Relaxed structures from a DFT study of an adlayer of PhEt on Ru(10-11)

They can include metastable forms and reference structures, such as a clean host or a free molecule. Learned potentials proposed many of the starting structures, and made any amorphous part.

A slab (C8H10Ru56), relaxed in rev-vdW-DF2 with the first 28 atoms held:
74
Lattice="9.7555 0 0 -4.8777 9.4871 0 0 0 25" pbc="T T F"
Ru 3.493 0 6
Ru 8.371 1.355 6
Ru 3.493 2.711 6
Ru -1.385 4.066 6
Ru 3.493 5.421 6
Ru -1.385 6.777 6
Ru 3.493 8.132 6
Ru 0.866 0 6.343
Ru 5.743 1.355 6.343
Ru 0.866 2.711 6.343
Ru 5.744 4.066 6.343
Ru 0.866 5.421 6.343
Ru 5.744 6.777 6.343
Ru 0.866 8.132 6.343
Ru 7.241 0 8.058
Ru 2.363 1.355 8.058
Ru 7.241 2.711 8.058
Ru 2.363 4.066 8.058
Ru -2.515 5.421 8.058
Ru 2.363 6.777 8.058
Ru -2.515 8.132 8.058
Ru 4.614 0 8.401
Ru -0.264 1.355 8.401
Ru 4.614 2.711 8.401
Ru -0.264 4.066 8.401
Ru 4.614 5.421 8.401
Ru -0.264 6.777 8.401
Ru 4.614 8.132 8.401
Ru 1.216 0.003 10.148
Ru 6.096 1.366 10.148
Ru 6.101 4.081 10.139
Ru 6.104 6.777 10.136
Ru 1.228 2.717 10.156
Ru 1.229 5.428 10.176
Ru 1.225 8.137 10.152
Ru 3.47 1.365 10.491
Ru -1.397 2.727 10.488
Ru 3.473 4.064 10.481
Ru -1.391 5.426 10.477
Ru 3.471 6.789 10.479
Ru -1.398 8.129 10.489
Ru 3.464 9.485 10.492
Ru 5.001 0.037 12.135
Ru 0.124 1.328 12.132
Ru 5.026 2.727 12.14
Ru 5.025 8.128 12.144
Ru 0.137 4.033 12.183
Ru 4.982 5.427 12.152
Ru 0.135 6.824 12.186
Ru 2.335 0.006 12.422
Ru 7.217 1.359 12.418
Ru 2.396 2.657 12.427
Ru -2.565 6.794 12.445
Ru 2.39 8.196 12.425
Ru 7.192 4.065 12.451
Ru 2.396 5.428 12.564
C -0.868 4.698 14.091
C -0.867 6.171 14.097
C 0.378 3.989 14.322
C 0.382 6.874 14.333
H -1.788 4.199 14.49
H -1.786 6.67 14.495
C 1.638 4.705 14.582
C 1.625 6.132 14.574
H 0.303 2.973 14.723
H 0.32 7.889 14.737
H 2.852 2.949 14.908
H 2.431 6.661 15.093
H 3.66 4.473 15.281
C 2.694 3.952 15.365
C 2.3 3.778 16.838
H 1.351 3.232 16.938
H 2.181 4.757 17.327
H 3.073 3.215 17.382

A slab (C8H10Ru56), relaxed in rev-vdW-DF2 with the first 28 atoms held:
74
Lattice="9.7555 0 0 -4.8777 9.4871 0 0 0 25" pbc="T T F"
Ru 3.493 0 6
Ru 8.371 1.355 6
Ru 3.493 2.711 6
Ru -1.385 4.066 6
Ru 3.493 5.421 6
Ru -1.385 6.777 6
Ru 3.493 8.132 6
Ru 0.866 0 6.343
Ru 5.743 1.355 6.343
Ru 0.866 2.711 6.343
Ru 5.744 4.066 6.343
Ru 0.866 5.421 6.343
Ru 5.744 6.777 6.343
Ru 0.866 8.132 6.343
Ru 7.241 0 8.058
Ru 2.363 1.355 8.058
Ru 7.241 2.711 8.058
Ru 2.363 4.066 8.058
Ru -2.515 5.421 8.058
Ru 2.363 6.777 8.058
Ru -2.515 8.132 8.058
Ru 4.614 0 8.401
Ru -0.264 1.355 8.401
Ru 4.614 2.711 8.401
Ru -0.264 4.066 8.401
Ru 4.614 5.421 8.401
Ru -0.264 6.777 8.401
Ru 4.614 8.132 8.401
Ru 1.22 0.012 10.125
Ru 1.224 2.712 10.129
Ru 1.213 5.424 10.144
Ru 6.093 6.786 10.142
Ru 6.109 1.361 10.186
Ru 6.103 4.07 10.158
Ru 1.222 8.14 10.156
Ru 8.354 0 10.479
Ru 3.472 1.362 10.488
Ru 8.354 2.717 10.483
Ru 3.473 4.062 10.482
Ru -1.411 5.421 10.49
Ru 3.47 6.788 10.489
Ru -1.406 8.15 10.481
Ru 0.122 1.357 12.13
Ru 0.154 4.049 12.142
Ru 5.002 5.464 12.129
Ru 0.127 6.746 12.13
Ru 5.023 8.158 12.141
Ru 5.035 2.765 12.16
Ru 0.149 9.451 12.166
Ru 7.259 4.147 12.434
Ru 2.337 5.432 12.414
Ru -2.539 6.779 12.41
Ru 2.379 8.066 12.431
Ru 7.279 1.356 12.513
Ru 2.334 2.729 12.502
Ru -2.556 9.476 12.493
C 3.883 0.156 14.226
C 3.93 2.65 14.242
C 5.349 0.133 14.281
C 3.149 1.421 14.327
C 5.396 2.616 14.273
C 6.148 1.361 14.416
H 5.869 3.505 14.715
H 3.485 3.556 14.667
H 0.907 8.718 14.732
H -1.476 8.758 14.663
H 2.282 1.43 14.995
H 7.891 0.447 15.316
H 7.924 2.215 15.309
C 7.263 1.343 15.458
C 6.692 1.36 16.886
H 6.05 0.483 17.062
H 6.086 2.262 17.057
H 7.501 1.346 17.63

A slab (C8H10Ru56), relaxed in rev-vdW-DF2 with the first 28 atoms held:
74
Lattice="9.7555 0 0 -4.8777 9.4871 0 0 0 25" pbc="T T F"
Ru 3.493 0 6
Ru 8.371 1.355 6
Ru 3.493 2.711 6
Ru -1.385 4.066 6
Ru 3.493 5.421 6
Ru -1.385 6.777 6
Ru 3.493 8.132 6
Ru 0.866 0 6.343
Ru 5.743 1.355 6.343
Ru 0.866 2.711 6.343
Ru 5.744 4.066 6.343
Ru 0.866 5.421 6.343
Ru 5.744 6.777 6.343
Ru 0.866 8.132 6.343
Ru 7.241 0 8.058
Ru 2.363 1.355 8.058
Ru 7.241 2.711 8.058
Ru 2.363 4.066 8.058
Ru -2.515 5.421 8.058
Ru 2.363 6.777 8.058
Ru -2.515 8.132 8.058
Ru 4.614 0 8.401
Ru -0.264 1.355 8.401
Ru 4.614 2.711 8.401
Ru -0.264 4.066 8.401
Ru 4.614 5.421 8.401
Ru -0.264 6.777 8.401
Ru 4.614 8.132 8.401
Ru 6.099 1.367 10.129
Ru 6.102 4.066 10.129
Ru 6.091 6.78 10.148
Ru 1.223 0.016 10.154
Ru 1.214 2.718 10.175
Ru 1.225 5.423 10.154
Ru 1.215 8.142 10.15
Ru 8.363 0.014 10.485
Ru 3.482 1.363 10.482
Ru 8.35 2.711 10.518
Ru 3.481 4.068 10.485
Ru -1.392 5.421 10.482
Ru 3.469 6.776 10.482
Ru -1.407 8.143 10.484
Ru 5.024 0.009 12.144
Ru 5 2.716 12.133
Ru 5.027 5.423 12.144
Ru 0.137 6.805 12.137
Ru 5.011 8.11 12.136
Ru 0.159 1.37 12.226
Ru 0.143 4.068 12.202
Ru 2.434 2.721 12.433
Ru 2.385 5.469 12.422
Ru -2.535 6.792 12.414
Ru 2.344 8.121 12.414
Ru -2.496 9.442 12.422
Ru 7.225 1.332 12.498
Ru 7.218 4.099 12.503
C 0.279 1.999 14.341
C 0.22 3.473 14.309
C 8.77 1.279 14.384
C -1.062 4.148 14.4
C 7.5 1.954 14.552
C 7.466 3.412 14.561
H 8.823 0.238 14.716
H -1.044 5.188 14.73
H 2.387 1.905 14.829
H 1.056 3.994 14.792
H 1.558 0.336 14.88
C 1.438 1.41 15.133
H 6.718 1.425 15.105
H 6.647 3.897 15.101
C 1.254 1.567 16.648
H 1.149 2.627 16.925
H 0.351 1.037 16.987
H 2.117 1.155 17.191

A slab (C8H10Ru56), relaxed in rev-vdW-DF2 with the first 28 atoms held:
74
Lattice="9.7555 0 0 -4.8777 9.4871 0 0 0 25" pbc="T T F"
Ru 3.493 0 6
Ru 8.371 1.355 6
Ru 3.493 2.711 6
Ru -1.385 4.066 6
Ru 3.493 5.421 6
Ru -1.385 6.777 6
Ru 3.493 8.132 6
Ru 0.866 0 6.343
Ru 5.743 1.355 6.343
Ru 0.866 2.711 6.343
Ru 5.744 4.066 6.343
Ru 0.866 5.421 6.343
Ru 5.744 6.777 6.343
Ru 0.866 8.132 6.343
Ru 7.241 0 8.058
Ru 2.363 1.355 8.058
Ru 7.241 2.711 8.058
Ru 2.363 4.066 8.058
Ru -2.515 5.421 8.058
Ru 2.363 6.777 8.058
Ru -2.515 8.132 8.058
Ru 4.614 0 8.401
Ru -0.264 1.355 8.401
Ru 4.614 2.711 8.401
Ru -0.264 4.066 8.401
Ru 4.614 5.421 8.401
Ru -0.264 6.777 8.401
Ru 4.614 8.132 8.401
Ru 1.224 0.002 10.128
Ru 1.215 2.712 10.144
Ru 6.094 4.075 10.141
Ru 6.094 6.789 10.121
Ru 6.105 1.359 10.158
Ru 1.22 5.43 10.156
Ru 1.227 8.138 10.184
Ru 8.355 0.005 10.483
Ru 3.476 1.352 10.482
Ru 8.345 2.711 10.49
Ru 3.469 4.078 10.487
Ru -1.405 5.441 10.484
Ru 3.473 6.776 10.477
Ru -1.408 8.139 10.49
Ru 0.159 1.338 12.141
Ru 5.005 2.753 12.128
Ru 0.13 4.035 12.133
Ru 5.022 5.442 12.138
Ru 4.992 8.134 12.128
Ru 5.037 0.057 12.164
Ru 0.14 6.742 12.173
Ru 7.263 1.437 12.434
Ru 2.338 2.72 12.416
Ru 7.218 4.069 12.411
Ru 2.379 5.356 12.428
Ru 2.34 0.009 12.514
Ru -2.564 6.768 12.487
Ru 2.405 8.127 12.51
C -1.05 6.973 14.227
C 0.413 6.911 14.296
C 0.512 9.403 14.282
C -0.952 9.46 14.253
C 1.222 8.128 14.372
C -1.771 8.253 14.374
H 5.889 0.789 14.721
H 3.506 0.892 14.681
H -1.546 6.097 14.671
H 0.835 6.007 14.75
H 2.108 8.095 15.03
H -3.561 7.436 15.261
H -3.479 9.198 15.299
C -2.875 8.284 15.427
C -2.295 8.231 16.848
H -1.715 7.309 17.005
H -1.626 9.085 17.034
H -3.1 8.26 17.596

A slab (C8H10Ru56), relaxed in rev-vdW-DF2 with the first 28 atoms held:
74
Lattice="9.7555 0 0 -4.8777 9.4871 0 0 0 25" pbc="T T F"
Ru 3.493 0 6
Ru 8.371 1.355 6
Ru 3.493 2.711 6
Ru -1.385 4.066 6
Ru 3.493 5.421 6
Ru -1.385 6.777 6
Ru 3.493 8.132 6
Ru 0.866 0 6.343
Ru 5.743 1.355 6.343
Ru 0.866 2.711 6.343
Ru 5.744 4.066 6.343
Ru 0.866 5.421 6.343
Ru 5.744 6.777 6.343
Ru 0.866 8.132 6.343
Ru 7.241 0 8.058
Ru 2.363 1.355 8.058
Ru 7.241 2.711 8.058
Ru 2.363 4.066 8.058
Ru -2.515 5.421 8.058
Ru 2.363 6.777 8.058
Ru -2.515 8.132 8.058
Ru 4.614 0 8.401
Ru -0.264 1.355 8.401
Ru 4.614 2.711 8.401
Ru -0.264 4.066 8.401
Ru 4.614 5.421 8.401
Ru -0.264 6.777 8.401
Ru 4.614 8.132 8.401
Ru 1.216 0.017 10.148
Ru 1.199 2.721 10.101
Ru 1.204 5.421 10.101
Ru 1.216 8.13 10.145
Ru 6.101 1.362 10.153
Ru 6.102 4.073 10.161
Ru 6.105 6.785 10.152
Ru 8.344 0.007 10.485
Ru 3.484 1.39 10.5
Ru 8.351 2.717 10.489
Ru 3.469 4.069 10.517
Ru -1.4 5.426 10.486
Ru 3.482 6.76 10.499
Ru -1.413 8.138 10.481
Ru 0.167 1.374 12.134
Ru 0.149 4.068 12.118
Ru 0.172 6.762 12.131
Ru 5.022 8.16 12.135
Ru 0.141 9.46 12.13
Ru 5.011 2.684 12.188
Ru 5.005 5.459 12.168
Ru 7.27 1.305 12.43
Ru -2.483 6.841 12.42
Ru 2.349 8.142 12.418
Ru -2.528 9.486 12.418
Ru 7.304 4.08 12.455
Ru 2.346 2.699 12.555
Ru 2.347 5.44 12.559
C 5.567 4.069 14.183
C 4.896 2.787 14.343
C 4.871 5.334 14.315
C 3.43 2.81 14.462
H 6.647 4.083 14.501
C 3.42 5.329 14.476
C 2.715 4.069 14.553
H 6.673 1.611 14.722
H 5.428 6.168 14.754
H 5.148 0.733 14.933
H 2.987 1.955 14.986
H 2.983 6.186 14.999
C 5.632 1.709 15.114
H 1.747 4.061 15.056
C 5.699 2.005 16.618
H 6.23 2.948 16.813
H 4.687 2.091 17.043
H 6.225 1.2 17.15

A slab (C16H20Ru56), relaxed in rev-vdW-DF2 with the first 28 atoms held:
92
Lattice="9.7555 0 0 -4.8777 9.4871 0 0 0 25" pbc="T T F"
Ru 3.493 0 6
Ru 8.371 1.355 6
Ru 3.493 2.711 6
Ru -1.385 4.066 6
Ru 3.493 5.421 6
Ru -1.385 6.777 6
Ru 3.493 8.132 6
Ru 0.866 0 6.343
Ru 5.743 1.355 6.343
Ru 0.866 2.711 6.343
Ru 5.744 4.066 6.343
Ru 0.866 5.421 6.343
Ru 5.744 6.777 6.343
Ru 0.866 8.132 6.343
Ru 7.241 0 8.058
Ru 2.363 1.355 8.058
Ru 7.241 2.711 8.058
Ru 2.363 4.066 8.058
Ru -2.515 5.421 8.058
Ru 2.363 6.777 8.058
Ru -2.515 8.132 8.058
Ru 4.614 0 8.401
Ru -0.264 1.355 8.401
Ru 4.614 2.711 8.401
Ru -0.264 4.066 8.401
Ru 4.614 5.421 8.401
Ru -0.264 6.777 8.401
Ru 4.614 8.132 8.401
Ru 6.096 1.365 10.134
Ru 1.205 2.722 10.134
Ru 6.109 4.064 10.137
Ru 1.228 5.428 10.138
Ru 1.207 8.137 10.136
Ru 1.23 0.005 10.155
Ru 6.086 6.781 10.152
Ru 8.38 0.019 10.488
Ru 3.455 1.38 10.499
Ru -1.381 2.708 10.481
Ru 3.495 4.074 10.5
Ru -1.412 5.447 10.475
Ru 3.5 6.771 10.49
Ru -1.434 8.137 10.513
Ru 5.004 2.688 12.129
Ru 0.143 4.098 12.115
Ru 0.132 6.797 12.134
Ru 4.986 8.133 12.143
Ru 0.137 9.479 12.117
Ru 0.112 1.378 12.187
Ru 4.99 5.408 12.195
Ru 7.212 1.311 12.389
Ru 2.328 5.488 12.399
Ru 2.324 8.145 12.395
Ru 2.44 0 12.52
Ru 2.392 2.784 12.546
Ru 7.34 3.981 12.512
Ru -2.483 6.79 12.541
C 0.144 1.688 14.326
C 5.428 4.138 14.278
C 5.055 5.536 14.35
C 0.633 0.342 14.381
C 1.112 2.773 14.426
H 4.637 3.404 14.434
C 6.154 6.49 14.498
H -0.883 1.878 14.648
C 6.772 3.701 14.566
C -1.928 4.654 14.601
H 2.907 5.322 14.631
C -2.236 6.075 14.604
H 4.774 9.042 14.578
C 2.026 0.071 14.671
H 5.081 1.279 14.686
C 2.49 2.491 14.705
H 0.753 3.76 14.725
C 2.952 1.132 14.818
H 3.524 6.966 14.825
H 6.913 2.686 14.949
H -0.962 4.352 15.002
C 3.761 5.911 15.048
H 5.859 7.433 14.951
H -0.14 8.33 14.959
H -1.509 6.74 15.074
H -2.569 8.601 15.095
H 3.063 3.256 15.229
C 4.326 0.925 15.418
C -0.171 8.998 15.836
H 4.402 1.605 16.288
H 0.84 9 16.271
C 3.822 5.694 16.566
H -0.86 8.586 16.59
H 4.036 4.642 16.813
H 2.869 5.97 17.041
H 4.619 6.308 17.013

A slab (C16H20Ru56), relaxed in rev-vdW-DF2 with the first 28 atoms held:
92
Lattice="9.7555 0 0 -4.8777 9.4871 0 0 0 25" pbc="T T F"
Ru 3.493 0 6
Ru 8.371 1.355 6
Ru 3.493 2.711 6
Ru -1.385 4.066 6
Ru 3.493 5.421 6
Ru -1.385 6.777 6
Ru 3.493 8.132 6
Ru 0.866 0 6.343
Ru 5.743 1.355 6.343
Ru 0.866 2.711 6.343
Ru 5.744 4.066 6.343
Ru 0.866 5.421 6.343
Ru 5.744 6.777 6.343
Ru 0.866 8.132 6.343
Ru 7.241 0 8.058
Ru 2.363 1.355 8.058
Ru 7.241 2.711 8.058
Ru 2.363 4.066 8.058
Ru -2.515 5.421 8.058
Ru 2.363 6.777 8.058
Ru -2.515 8.132 8.058
Ru 4.614 0 8.401
Ru -0.264 1.355 8.401
Ru 4.614 2.711 8.401
Ru -0.264 4.066 8.401
Ru 4.614 5.421 8.401
Ru -0.264 6.777 8.401
Ru 4.614 8.132 8.401
Ru 6.079 1.351 10.119
Ru 6.098 4.072 10.141
Ru 1.214 5.431 10.11
Ru 1.203 8.145 10.104
Ru 1.222 0.02 10.159
Ru 1.219 2.727 10.162
Ru 6.096 6.786 10.151
Ru 8.364 0.008 10.519
Ru 3.476 1.361 10.473
Ru 8.347 2.696 10.513
Ru 3.48 4.099 10.5
Ru -1.385 5.421 10.475
Ru 3.473 6.781 10.514
Ru -1.408 8.136 10.473
Ru 5.014 2.687 12.121
Ru 0.125 4.093 12.144
Ru 0.148 6.799 12.105
Ru 0.18 9.472 12.131
Ru 0.172 1.39 12.248
Ru 5.052 5.417 12.213
Ru 4.997 8.134 12.172
Ru 2.43 2.704 12.419
Ru -2.458 6.802 12.422
Ru -2.448 9.477 12.415
Ru 7.239 1.331 12.498
Ru 7.263 4.032 12.498
Ru 2.402 5.423 12.484
Ru 2.352 8.111 12.547
C 0.349 2.426 14.328
C 0.027 3.855 14.273
C 5.336 6.394 14.288
C 4.837 7.765 14.305
C -0.74 1.494 14.389
C 4.422 5.296 14.374
C 7.625 1.903 14.535
C -1.357 4.272 14.456
C 2.994 5.518 14.545
C 3.394 7.967 14.491
H 2.526 2.573 14.628
C 7.341 3.333 14.604
C 2.481 6.871 14.632
H 4.788 4.323 14.702
H 0.754 4.517 14.735
H 6.359 6.236 14.661
H 9.285 0.527 14.794
H -1.498 5.294 14.818
H -4.253 8.474 14.813
H 1.836 0.97 14.916
H 3.076 8.872 15.01
H 6.973 1.246 15.125
C 1.629 2.046 15.057
H 6.443 3.638 15.145
H 2.481 4.754 15.133
H 0.394 6.485 15.073
H 0.878 8.16 15.244
C 1.215 7.127 15.431
C 1.566 2.366 16.559
H 1.375 3.434 16.74
C 1.44 6.91 16.934
H 0.75 1.797 17.03
H 2.509 2.096 17.056
H 1.739 5.874 17.153
H 2.234 7.573 17.313
H 0.52 7.123 17.5

A slab (C16H20Ru56), relaxed in rev-vdW-DF2 with the first 28 atoms held:
92
Lattice="9.7555 0 0 -4.8777 9.4871 0 0 0 25" pbc="T T F"
Ru 3.493 0 6
Ru 8.371 1.355 6
Ru 3.493 2.711 6
Ru -1.385 4.066 6
Ru 3.493 5.421 6
Ru -1.385 6.777 6
Ru 3.493 8.132 6
Ru 0.866 0 6.343
Ru 5.743 1.355 6.343
Ru 0.866 2.711 6.343
Ru 5.744 4.066 6.343
Ru 0.866 5.421 6.343
Ru 5.744 6.777 6.343
Ru 0.866 8.132 6.343
Ru 7.241 0 8.058
Ru 2.363 1.355 8.058
Ru 7.241 2.711 8.058
Ru 2.363 4.066 8.058
Ru -2.515 5.421 8.058
Ru 2.363 6.777 8.058
Ru -2.515 8.132 8.058
Ru 4.614 0 8.401
Ru -0.264 1.355 8.401
Ru 4.614 2.711 8.401
Ru -0.264 4.066 8.401
Ru 4.614 5.421 8.401
Ru -0.264 6.777 8.401
Ru 4.614 8.132 8.401
Ru 6.079 1.351 10.119
Ru 6.097 4.072 10.141
Ru 1.214 5.431 10.11
Ru 1.203 8.145 10.103
Ru 1.223 0.02 10.159
Ru 1.218 2.727 10.162
Ru 6.096 6.786 10.151
Ru 8.364 0.008 10.519
Ru 3.476 1.362 10.473
Ru 8.347 2.696 10.513
Ru 3.48 4.099 10.5
Ru -1.386 5.421 10.475
Ru 3.473 6.782 10.514
Ru -1.408 8.136 10.473
Ru 5.013 2.688 12.121
Ru 0.125 4.093 12.144
Ru 0.148 6.799 12.104
Ru 0.18 9.472 12.131
Ru 0.171 1.39 12.246
Ru 5.051 5.417 12.212
Ru 4.996 8.134 12.172
Ru 2.43 2.704 12.418
Ru -2.458 6.802 12.422
Ru -2.448 9.477 12.414
Ru 7.239 1.331 12.498
Ru 7.263 4.032 12.498
Ru 2.401 5.423 12.485
Ru 2.352 8.111 12.547
C 0.346 2.421 14.326
C 0.028 3.851 14.272
C 5.334 6.394 14.288
C 4.834 7.764 14.305
C -0.747 1.492 14.387
C 4.421 5.294 14.374
C 7.62 1.906 14.536
C -1.354 4.273 14.454
C 2.993 5.515 14.546
C 3.39 7.965 14.491
H 2.522 2.563 14.623
C 7.34 3.337 14.604
C 2.479 6.868 14.634
H 4.788 4.321 14.7
H 0.758 4.509 14.735
H 6.357 6.236 14.66
H 9.274 0.524 14.791
H -1.492 5.295 14.815
H -4.257 8.474 14.813
H 1.83 0.961 14.91
H 3.071 8.869 15.011
H 6.965 1.251 15.125
C 1.625 2.037 15.054
H 6.445 3.646 15.146
H 2.48 4.751 15.134
H 0.395 6.476 15.085
H 0.873 8.153 15.246
C 1.215 7.123 15.436
C 1.565 2.356 16.555
H 1.377 3.424 16.738
C 1.448 6.915 16.939
H 0.748 1.788 17.027
H 2.509 2.082 17.051
H 1.755 5.881 17.162
H 2.241 7.584 17.311
H 0.53 7.125 17.509

A slab (C16H20Ru56), relaxed in rev-vdW-DF2 with the first 28 atoms held:
92
Lattice="9.7555 0 0 -4.8777 9.4871 0 0 0 25" pbc="T T F"
Ru 3.493 0 6
Ru 8.371 1.355 6
Ru 3.493 2.711 6
Ru -1.385 4.066 6
Ru 3.493 5.421 6
Ru -1.385 6.777 6
Ru 3.493 8.132 6
Ru 0.866 0 6.343
Ru 5.743 1.355 6.343
Ru 0.866 2.711 6.343
Ru 5.744 4.066 6.343
Ru 0.866 5.421 6.343
Ru 5.744 6.777 6.343
Ru 0.866 8.132 6.343
Ru 7.241 0 8.058
Ru 2.363 1.355 8.058
Ru 7.241 2.711 8.058
Ru 2.363 4.066 8.058
Ru -2.515 5.421 8.058
Ru 2.363 6.777 8.058
Ru -2.515 8.132 8.058
Ru 4.614 0 8.401
Ru -0.264 1.355 8.401
Ru 4.614 2.711 8.401
Ru -0.264 4.066 8.401
Ru 4.614 5.421 8.401
Ru -0.264 6.777 8.401
Ru 4.614 8.132 8.401
Ru 1.226 0.003 10.134
Ru 1.208 2.72 10.137
Ru 6.087 4.071 10.133
Ru 1.224 5.426 10.139
Ru 6.108 6.791 10.137
Ru 1.204 8.139 10.137
Ru 6.112 1.361 10.161
Ru 3.502 1.348 10.493
Ru 8.323 2.72 10.508
Ru 3.505 4.083 10.488
Ru -1.416 5.413 10.487
Ru 3.495 6.782 10.493
Ru -1.382 8.145 10.491
Ru 3.463 9.475 10.482
Ru 0.141 1.366 12.118
Ru 4.99 2.721 12.141
Ru 0.132 4.045 12.132
Ru 0.144 6.76 12.116
Ru 5.013 8.168 12.127
Ru 4.983 5.44 12.164
Ru 0.127 9.481 12.215
Ru 2.336 0.066 12.391
Ru 2.33 2.715 12.397
Ru 2.33 5.372 12.398
Ru 7.335 1.381 12.54
Ru 7.27 4.071 12.521
Ru -2.434 6.869 12.536
Ru 2.404 8.069 12.538
C 5.101 5.458 14.31
C 5.6 6.828 14.28
C 5.409 0.966 14.407
H 4.866 7.633 14.405
C 0.199 9.064 14.36
C 6.12 4.423 14.463
C 1.272 8.083 14.481
C 6.777 1.379 14.628
H 4.603 1.676 14.628
C -2.24 4.722 14.59
H 2.972 5.795 14.602
C -1.823 6.12 14.59
C -2.803 7.152 14.633
C 2.629 8.507 14.65
C 7.835 0.432 14.673
H -0.802 8.765 14.668
H 3.506 4.123 14.829
H 1.011 7.085 14.842
H 0.223 0.285 14.87
H 5.733 3.498 14.882
H -0.809 6.337 14.927
C 3.792 5.171 15.028
H -2.585 8.148 15.027
H -0.413 1.905 15.084
H 6.976 2.334 15.104
H -1.57 4 15.069
H 3.303 7.833 15.178
C 9.139 0.846 15.318
C 3.876 5.409 16.543
C 9.116 0.636 16.839
H 4.148 6.451 16.775
H 4.642 4.759 16.993
H 2.913 5.191 17.029
H 4.078 9.066 17.098
H 0.314 0.953 17.288
H 8.308 1.221 17.306

A slab (C24H30Ru56), relaxed in rev-vdW-DF2 with the first 28 atoms held:
110
Lattice="9.7555 0 0 -4.8777 9.4871 0 0 0 25" pbc="T T F"
Ru 3.493 0 6
Ru 8.371 1.355 6
Ru 3.493 2.711 6
Ru -1.385 4.066 6
Ru 3.493 5.421 6
Ru -1.385 6.777 6
Ru 3.493 8.132 6
Ru 0.866 0 6.343
Ru 5.743 1.355 6.343
Ru 0.866 2.711 6.343
Ru 5.744 4.066 6.343
Ru 0.866 5.421 6.343
Ru 5.744 6.777 6.343
Ru 0.866 8.132 6.343
Ru 7.241 0 8.058
Ru 2.363 1.355 8.058
Ru 7.241 2.711 8.058
Ru 2.363 4.066 8.058
Ru -2.515 5.421 8.058
Ru 2.363 6.777 8.058
Ru -2.515 8.132 8.058
Ru 4.614 0 8.401
Ru -0.264 1.355 8.401
Ru 4.614 2.711 8.401
Ru -0.264 4.066 8.401
Ru 4.614 5.421 8.401
Ru -0.264 6.777 8.401
Ru 4.614 8.132 8.401
Ru 6.095 1.341 10.143
Ru 1.226 2.727 10.127
Ru 1.199 5.421 10.12
Ru 6.102 6.786 10.137
Ru 1.195 8.139 10.106
Ru 1.217 0.016 10.159
Ru 6.109 4.072 10.161
Ru 3.484 1.351 10.477
Ru 8.34 2.723 10.482
Ru 3.494 4.088 10.484
Ru -1.388 5.441 10.481
Ru 3.453 6.778 10.485
Ru -1.392 8.177 10.525
Ru 3.477 9.478 10.493
Ru 5.051 2.711 12.12
Ru 0.149 6.769 12.112
Ru 4.997 8.154 12.142
Ru 0.135 1.392 12.164
Ru 0.125 4.099 12.164
Ru 5.006 5.394 12.153
Ru 0.161 9.442 12.299
Ru 2.404 2.746 12.387
Ru -2.489 6.79 12.41
Ru 2.372 0.013 12.507
Ru 7.313 1.353 12.456
Ru 2.398 8.102 12.504
Ru 7.26 4.084 12.584
Ru 2.391 5.407 12.56
C 4.567 1.183 14.01
C 3.126 1.367 14.054
H 5.165 2.118 14.143
C 5.37 6.672 14.112
C 0.151 2.784 14.189
C -0.748 1.652 14.262
H 2.843 2.448 14.261
C -0.349 4.139 14.29
C 4.65 5.433 14.275
C 4.707 7.934 14.278
H -3.312 6.681 14.398
C 7.599 1.87 14.511
C 2.524 6.717 14.482
C 3.269 7.967 14.458
H 1.134 2.635 14.625
C 7.14 3.236 14.645
C 3.216 5.436 14.576
C 0.219 9.455 14.604
C 2.325 0.374 14.736
H -0.359 0.74 14.698
C -1.737 4.354 14.677
H 5.199 4.603 14.705
H 0.352 4.887 14.673
H -4.458 8.681 14.791
H 1.28 9.41 14.779
H 1.547 6.758 14.963
H 1.338 0.7 15.053
H 2.897 8.775 15.094
H 7.127 1.167 15.199
H 6.213 3.348 15.217
H -1.495 6.33 15.511
C -0.562 8.726 15.577
C -1.918 8.914 15.603
H 3.352 3.577 15.669
H 1.768 4.357 15.807
C 2.848 4.554 15.762
C -1.959 5.369 15.775
H 6.723 5.555 15.927
H -2.542 8.42 16.354
H 0.192 6.892 16.482
C 0.173 7.98 16.672
H 1.228 8.298 16.658
H -0.308 4.636 17.03
C -1.391 4.823 17.096
C 3.293 5.202 17.084
H 4.377 5.398 17.082
H 2.781 6.164 17.244
H -1.876 3.868 17.354
H 3.066 4.546 17.938
H -1.563 5.526 17.924
C -0.387 8.22 18.077
H -1.425 7.872 18.173
H -0.373 9.293 18.323
H 0.213 7.685 18.829
